Relaxed surfaces of AuGaO2 (R-3m)

Miller indices refer to the conventional cell with roughly a = 3.0 Å, c = 18.2 Å. A slab's termination, or an adsorbate's site, needn't be the most stable one. Unless it was free, the lattice is the bulk crystal's, which may come from another functional.

A (01-12) slab (6 Au, 6 Ga and 12 O atoms), relaxed in r2SCAN:
24
Lattice="3.0029 0 0 0 6.3994 0 0 0 27.8702" pbc="T T F"
O 0 3.048 7.166
Au 0 5.076 7.64
Ga 1.501 2.061 7.771
O 0 0.708 8.152
O 1.501 2.301 9.688
Ga 0 1.085 10.163
Au 1.501 4.316 10.207
O 1.501 6.323 10.722
O 0 1.564 12.121
Ga 1.501 0.394 12.687
Au 0 3.579 12.689
O 0 5.599 13.241
O 1.501 0.859 14.629
Au 1.501 2.879 15.181
Ga 0 6.064 15.183
O 1.501 4.894 15.75
O 0 0.135 17.148
Au 0 2.141 17.663
Ga 1.501 5.372 17.707
O 0 4.157 18.182
O 1.501 5.75 19.718
Ga 0 4.397 20.099
Au 1.501 1.382 20.23
O 1.501 3.409 20.705
